Relaxed crystal structures

Er5Ga3 (P63/mcm), relaxed in r2SCAN:
{"group": "P6_3/mcm", "cell": {"a": 8.485, "c": 6.455}, "sites": [["Er", "4d", "1/3", "2/3", 0], ["Er", "6g", 0.253, 0, 0.25], ["Ga", "6g", 0.6062, 0, 0.25]]}

Er3Au (Pnma), relaxed in r2SCAN:
{"group": "Pnma", "cell": {"a": 6.859, "b": 9.616, "c": 6.563}, "sites": [["Er", "4c", 0.0159, 0.25, 0.8818], ["Er", "8d", 0.1967, 0.0567, 0.3017], ["Au", "4c", 0.9159, 0.25, 0.4621]]}

Er7Au2 (C2/c), relaxed in r2SCAN:
{"group": "C2/c", "cell": {"a": 22.43, "b": 6.481, "c": 6.941, "beta": 95.28}, "sites": [["Er", "4e", 0, 0.0825, 0.25], ["Er", "8f", 0.0646, 0.5711, 0.1361], ["Er", "8f", 0.1365, 0.1232, 0.9865], ["Er", "8f", 0.2291, 0.5541, 0.1852], ["Au", "8f", 0.1471, 0.7048, 0.8739]]}

Er3Au (P42/n), relaxed in r2SCAN:
{"group": "P4_2/n", "origin": 2, "cell": {"a": 11.676, "c": 6.285}, "sites": [["Er", "8g", 0.1607, 0.6245, 0.7149], ["Er", "8g", 0.1136, 0.303, 0.5366], ["Er", "8g", 0.0971, 0.535, 0.2229], ["Au", "8g", 0.0502, 0.3129, 0.0254]]}

Er11Au3 (P21/m), relaxed in r2SCAN:
{"group": "P2_1/m", "cell": {"a": 6.866, "b": 5.102, "c": 22.197, "beta": 103.64}, "sites": [["Er", "2e", 0.8767, 0.25, 0.0328], ["Er", "2e", 0.563, 0.75, 0.0737], ["Er", "2e", 0.0998, 0.75, 0.132], ["Er", "2e", 0.4564, 0.25, 0.1665], ["Er", "2e", 0.8204, 0.75, 0.2379], ["Er", "2e", 0.1595, 0.25, 0.271], ["Er", "2e", 0.6732, 0.25, 0.3206], ["Er", "2e", 0.3608, 0.75, 0.3689], ["Er", "2e", 0.8842, 0.75, 0.4085], ["Er", "2e", 0.1427, 0.25, 0.4319], ["Er", "2e", 0.6591, 0.25, 0.4709], ["Au", "2e", 0.2875, 0.25, 0.0357], ["Au", "2e", 0.8618, 0.25, 0.1607], ["Au", "2e", 0.4088, 0.75, 0.2435]]}

Er11Au3 (P21/m), relaxed in PBEsol:
{"group": "P2_1/m", "cell": {"a": 6.743, "b": 5.041, "c": 21.908, "beta": 103.58}, "sites": [["Er", "2e", 0.8711, 0.25, 0.0325], ["Er", "2e", 0.5638, 0.75, 0.0759], ["Er", "2e", 0.098, 0.75, 0.1313], ["Er", "2e", 0.4539, 0.25, 0.1686], ["Er", "2e", 0.8252, 0.75, 0.2397], ["Er", "2e", 0.1638, 0.25, 0.2739], ["Er", "2e", 0.6764, 0.25, 0.3226], ["Er", "2e", 0.3691, 0.75, 0.3731], ["Er", "2e", 0.885, 0.75, 0.4086], ["Er", "2e", 0.147, 0.25, 0.4335], ["Er", "2e", 0.6601, 0.25, 0.4707], ["Au", "2e", 0.2894, 0.25, 0.0362], ["Au", "2e", 0.8643, 0.25, 0.1619], ["Au", "2e", 0.4069, 0.75, 0.245]]}

Er11Au3 (Pnma), relaxed in r2SCAN:
{"group": "Pnma", "cell": {"a": 6.974, "b": 35.134, "c": 6.454}, "sites": [["Er", "8d", 0.19, 0.013, 0.3034], ["Er", "8d", 0.022, 0.0728, 0.8723], ["Er", "8d", 0.1905, 0.1173, 0.3223], ["Er", "8d", 0.324, 0.1605, 0.8331], ["Er", "8d", 0.457, 0.199, 0.3246], ["Er", "4c", 0.6242, 0.25, 0.8647], ["Au", "8d", 0.904, 0.065, 0.4545], ["Au", "4c", 0.7521, 0.25, 0.4487]]}

Er11Au3 (P21/m), relaxed in r2SCAN:
{"group": "P2_1/m", "cell": {"a": 6.867, "b": 5.085, "c": 21.812, "beta": 90.38}, "sites": [["Er", "2e", 0.8495, 0.25, 0.0335], ["Er", "2e", 0.5137, 0.75, 0.071], ["Er", "2e", 0.0152, 0.75, 0.1265], ["Er", "2e", 0.3625, 0.25, 0.1663], ["Er", "2e", 0.6697, 0.75, 0.2337], ["Er", "2e", 1.0044, 0.25, 0.2778], ["Er", "2e", 0.506, 0.25, 0.329], ["Er", "2e", 0.2358, 0.75, 0.3571], ["Er", "2e", 0.754, 0.75, 0.3973], ["Er", "2e", 0.1026, 0.25, 0.4493], ["Er", "2e", 0.6191, 0.25, 0.4895], ["Au", "2e", 0.2604, 0.25, 0.0378], ["Au", "2e", 0.775, 0.25, 0.1639], ["Au", "2e", 0.2607, 0.75, 0.2289]]}
